Relaxed structures: P63/mmc AuSn(10-10) on Pm-3m BaSnO3(100)

3 cells of AuSn(10-10) on 4 of BaSnO3(100), with [1-210] along [010]; the film is strained by −1.6% and −4.9% in the plane and +4.5% along its normal. The learned potential PET-MAD placed the film on the substrate, for up to three pairs of terminations. DFT then relaxed up to 6 Å on each side of the interface, with the rest of the substrate held and the rest of the film rigid, and the same atoms of each slab alone.

The interface (24 Au, 20 Ba, 60 O and 44 Sn atoms), relaxed in r2SCAN+rVV10:
148
Lattice="4.1233 0 0 0 16.4931 0 0 0 48" pbc="T T F"
O 2.059 2.06 6.607
O 2.059 6.183 6.607
O 2.059 10.307 6.607
O 2.059 14.43 6.607
Ba 0.001 -0.001 6.731
Ba 0.001 4.122 6.731
Ba 0.001 8.245 6.731
Ba 0.001 12.369 6.731
Sn 2.061 2.059 8.646
Sn 2.061 6.183 8.646
Sn 2.061 10.306 8.646
Sn 2.061 14.429 8.646
O 0 2.06 8.668
O 2.062 4.122 8.668
O 0 6.183 8.668
O 2.062 8.245 8.668
O 0 10.306 8.668
O 2.062 12.368 8.668
O 0 14.43 8.668
O 2.062 16.491 8.668
O 2.061 2.062 10.717
Ba 4.121 4.12 10.746
O 2.061 6.185 10.717
Ba 4.121 8.244 10.746
O 2.061 10.309 10.717
Ba 4.121 12.367 10.746
O 2.061 14.432 10.717
Ba 4.121 16.49 10.746
O 2.062 0 12.78
O 0 2.062 12.78
Sn 2.062 2.062 12.78
O 2.062 4.123 12.78
O 0 6.185 12.78
Sn 2.062 6.185 12.78
O 2.062 8.246 12.78
O 0 10.308 12.78
Sn 2.062 10.308 12.78
O 2.062 12.37 12.78
O 0 14.431 12.78
Sn 2.062 14.431 12.78
Ba 0 0 14.842
O 2.062 2.062 14.842
Ba 0 4.123 14.842
O 2.062 6.185 14.842
Ba 0 8.246 14.842
O 2.062 10.308 14.842
Ba 0 12.37 14.842
O 2.062 14.431 14.842
O 2.062 0 16.904
O 0 2.062 16.904
Sn 2.062 2.062 16.904
O 2.062 4.123 16.904
O 0 6.185 16.904
Sn 2.062 6.185 16.904
O 2.062 8.246 16.904
O 0 10.308 16.904
Sn 2.062 10.308 16.904
O 2.062 12.37 16.904
O 0 14.431 16.904
Sn 2.062 14.431 16.904
Ba 0 0 18.965
O 2.062 2.062 18.965
Ba 0 4.123 18.965
O 2.062 6.185 18.965
Ba 0 8.246 18.965
O 2.062 10.308 18.965
Ba 0 12.37 18.965
O 2.062 14.431 18.965
O 0 2.068 21.027
Sn 2.062 2.063 21.008
O 2.061 4.135 21.013
Sn 2.062 6.194 21.047
O 2.052 8.253 21.034
Sn 2.06 10.309 21.035
O 4.122 10.308 21.042
O 2.054 12.367 21.033
Sn 2.06 14.432 21.044
O 4.122 14.435 21.038
O 2.06 16.49 21.005
O 0 6.196 21.057
O 2.062 2.063 23.044
Ba 0.003 4.145 23.035
Ba 0 16.468 23.038
O 2.069 6.247 23.141
Ba 4.121 8.225 23.079
O 2.071 10.298 23.121
Ba 4.117 12.41 23.056
O 2.062 14.399 23.13
O 2.056 0.056 24.837
O 2.057 4.069 24.83
Sn 2.063 2.063 25.083
O 4.113 6.431 25.21
O 1.832 8.324 25.245
Sn 2.058 10.332 25.177
O 1.899 12.373 25.215
O 4.105 14.166 25.206
Sn 2.083 6.007 25.275
O 4.094 10.548 25.29
Sn 2.071 14.608 25.293
O 4.116 2.06 25.362
Sn 0.221 12.553 26.715
Sn 0.304 7.886 26.887
Sn 0.105 2.023 27.545
Au 2.082 14.327 28.034
Au 2.141 6.197 28.051
Au 2.319 11.606 28.358
Au 2.388 8.942 28.47
Au 2.174 0.535 28.557
Au 2.176 3.491 28.559
Sn 0.107 4.947 29.669
Sn 0.096 15.592 29.686
Sn 0.3 10.302 29.835
Sn 2.229 7.494 30.837
Sn 2.228 13.039 30.79
Sn 2.188 2.009 30.957
Au 0.131 0.635 32.242
Au 0.13 3.42 32.224
Au 0.177 6.141 32.25
Au 0.16 8.884 32.263
Au 0.15 11.673 32.263
Au 0.184 14.402 32.251
Sn 2.219 4.777 33.639
Sn 2.219 10.275 33.639
Sn 2.219 15.773 33.639
Sn 0.157 2.028 34.75
Sn 0.157 7.526 34.75
Sn 0.157 13.023 34.75
Au 2.218 0.653 36.156
Au 2.218 3.402 36.155
Au 2.218 6.151 36.156
Au 2.218 8.9 36.155
Au 2.218 11.649 36.156
Au 2.218 14.398 36.155
Sn 0.158 4.778 37.512
Sn 0.158 10.275 37.512
Sn 0.158 15.773 37.512
Sn 2.223 2.027 38.691
Sn 2.223 7.525 38.691
Sn 2.223 13.023 38.691
Au 0.162 0.662 40.013
Au 0.162 3.391 40.005
Au 0.162 6.16 40.013
Au 0.162 8.889 40.005
Au 0.162 11.657 40.013
Au 0.162 14.386 40.005
Sn 2.225 4.771 41.34
Sn 2.225 10.268 41.34
Sn 2.225 15.766 41.34

The strained slab of P63/mmc AuSn(10-10) alone (24 Au and 24 Sn atoms), relaxed in r2SCAN+rVV10:
48
Lattice="4.1233 0 0 0 16.4931 0 0 0 28" pbc="T T F"
Sn 0.17 2.056 6.914
Sn 0.17 7.554 6.914
Sn 0.17 13.051 6.914
Au 2.232 0.67 8.213
Au 2.232 3.435 8.213
Au 2.232 6.168 8.213
Au 2.232 8.933 8.213
Au 2.232 11.665 8.213
Au 2.232 14.431 8.213
Sn 0.171 4.801 9.505
Sn 0.171 10.299 9.505
Sn 0.171 15.796 9.505
Sn 2.233 2.054 10.723
Sn 2.233 7.551 10.723
Sn 2.233 13.049 10.723
Au 0.171 0.67 12.051
Au 0.171 3.437 12.051
Au 0.171 6.168 12.051
Au 0.171 8.934 12.051
Au 0.171 11.666 12.051
Au 0.171 14.432 12.051
Sn 2.232 4.804 13.44
Sn 2.232 10.301 13.44
Sn 2.232 15.799 13.44
Sn 0.17 2.054 14.551
Sn 0.17 7.552 14.551
Sn 0.17 13.05 14.551
Au 2.232 0.68 15.956
Au 2.232 3.429 15.955
Au 2.232 6.177 15.956
Au 2.232 8.927 15.955
Au 2.232 11.675 15.956
Au 2.232 14.424 15.955
Sn 0.171 4.804 17.312
Sn 0.171 10.302 17.312
Sn 0.171 15.799 17.312
Sn 2.237 2.054 18.491
Sn 2.237 7.551 18.491
Sn 2.237 13.049 18.491
Au 0.175 0.688 19.813
Au 0.175 3.417 19.805
Au 0.175 6.186 19.813
Au 0.175 8.915 19.805
Au 0.175 11.684 19.813
Au 0.175 14.413 19.805
Sn 2.239 4.797 21.14
Sn 2.239 10.295 21.14
Sn 2.239 15.793 21.14

The interface (24 Au, 20 Ba, 60 O and 44 Sn atoms), relaxed in r2SCAN+rVV10:
148
Lattice="4.1233 0 0 0 16.4931 0 0 0 48" pbc="T T F"
Sn 2.06 2.06 6.534
O 4.122 2.059 6.516
O 2.064 4.122 6.516
Sn 2.06 6.184 6.534
O 4.122 6.182 6.516
O 2.064 8.245 6.516
Sn 2.06 10.307 6.534
O 4.122 10.305 6.516
O 2.064 12.368 6.516
Sn 2.06 14.43 6.534
O 4.122 14.429 6.516
O 2.064 16.491 6.516
Ba 4.122 4.12 8.507
Ba 4.122 8.243 8.507
Ba 4.122 12.366 8.507
Ba 4.122 16.49 8.507
O 2.062 2.061 8.561
O 2.062 6.184 8.561
O 2.062 10.307 8.561
O 2.062 14.43 8.561
O 0.001 2.061 10.617
Sn 2.062 2.06 10.622
O 2.064 4.122 10.617
O 0.001 6.184 10.617
Sn 2.062 6.183 10.622
O 2.064 8.245 10.617
O 0.001 10.308 10.617
Sn 2.062 10.306 10.622
O 2.064 12.368 10.617
O 0.001 14.431 10.617
Sn 2.062 14.43 10.622
O 2.064 16.491 10.617
Ba 0 0 12.677
O 2.062 2.062 12.677
Ba 0 4.123 12.677
O 2.062 6.185 12.677
Ba 0 8.246 12.677
O 2.062 10.308 12.677
Ba 0 12.37 12.677
O 2.062 14.431 12.677
O 2.062 0 14.739
O 0 2.062 14.739
Sn 2.062 2.062 14.739
O 2.062 4.123 14.739
O 0 6.185 14.739
Sn 2.062 6.185 14.739
O 2.062 8.246 14.739
O 0 10.308 14.739
Sn 2.062 10.308 14.739
O 2.062 12.37 14.739
O 0 14.431 14.739
Sn 2.062 14.431 14.739
Ba 0 0 16.8
O 2.062 2.062 16.8
Ba 0 4.123 16.8
O 2.062 6.185 16.8
Ba 0 8.246 16.8
O 2.062 10.308 16.8
Ba 0 12.37 16.8
O 2.062 14.431 16.8
O 2.062 0 18.862
O 0 2.062 18.862
Sn 2.062 2.062 18.862
O 2.062 4.123 18.862
O 0 6.185 18.862
Sn 2.062 6.185 18.862
O 2.062 8.246 18.862
O 0 10.308 18.862
Sn 2.062 10.308 18.862
O 2.062 12.37 18.862
O 0 14.431 18.862
Sn 2.062 14.431 18.862
Ba 0 0.007 20.927
Ba 0 4.116 20.927
O 2.062 6.118 20.937
Ba 0 8.225 20.866
O 2.062 10.308 20.872
Ba 0 12.391 20.866
O 2.062 14.498 20.937
O 2.062 2.062 20.977
O 0 10.308 22.833
O 2.062 8.236 22.878
Sn 2.062 10.308 22.879
O 2.062 12.38 22.878
O 0 6.189 23.024
Sn 2.062 6.203 23.01
O 0 14.428 23.024
Sn 2.062 14.414 23.011
O 0 2.062 23.114
Sn 2.062 2.062 23.072
O 2.062 4.128 23.121
O 2.062 16.489 23.122
Ba 0 8.438 24.846
Ba 0 12.178 24.847
O 2.062 10.308 24.874
Ba 0.001 4.272 25.053
O 2.062 6.27 25.108
O 2.062 14.346 25.108
Ba 0 16.345 25.054
O 2.062 2.062 25.199
Sn 2.062 2.062 27.325
Sn 2.062 7.199 27.282
Sn 2.062 13.419 27.283
Au 4.121 8.938 28.433
Au 4.122 11.681 28.434
Au 0.001 0.673 28.496
Au 0 3.453 28.495
Au 0.001 6.135 28.645
Au 0.001 14.484 28.645
Sn 2.06 10.309 29.811
Sn 2.062 4.795 29.94
Sn 2.062 15.823 29.94
Sn 0.002 2.063 31.044
Sn 0.002 7.614 31.038
Sn 0.001 13.005 31.038
Au 2.063 0.683 32.429
Au 2.063 3.443 32.43
Au 2.063 6.199 32.438
Au 2.063 8.949 32.391
Au 2.063 11.67 32.39
Au 2.063 14.42 32.439
Sn 0.001 4.812 33.801
Sn 0.001 10.31 33.801
Sn 0.001 15.808 33.801
Sn 2.062 2.063 34.912
Sn 2.062 7.561 34.912
Sn 2.062 13.058 34.912
Au 0.001 0.688 36.317
Au 0 3.438 36.317
Au 0.001 6.186 36.317
Au 0 8.935 36.317
Au 0.001 11.684 36.317
Au 0 14.433 36.317
Sn 2.063 4.813 37.674
Sn 2.063 10.31 37.674
Sn 2.063 15.808 37.674
Sn 0.006 2.062 38.853
Sn 0.006 7.56 38.853
Sn 0.006 13.057 38.853
Au 2.068 0.697 40.174
Au 2.067 3.426 40.166
Au 2.068 6.194 40.174
Au 2.067 8.924 40.166
Au 2.068 11.692 40.174
Au 2.067 14.421 40.166
Sn 0.008 4.806 41.502
Sn 0.008 10.303 41.502
Sn 0.008 15.801 41.502
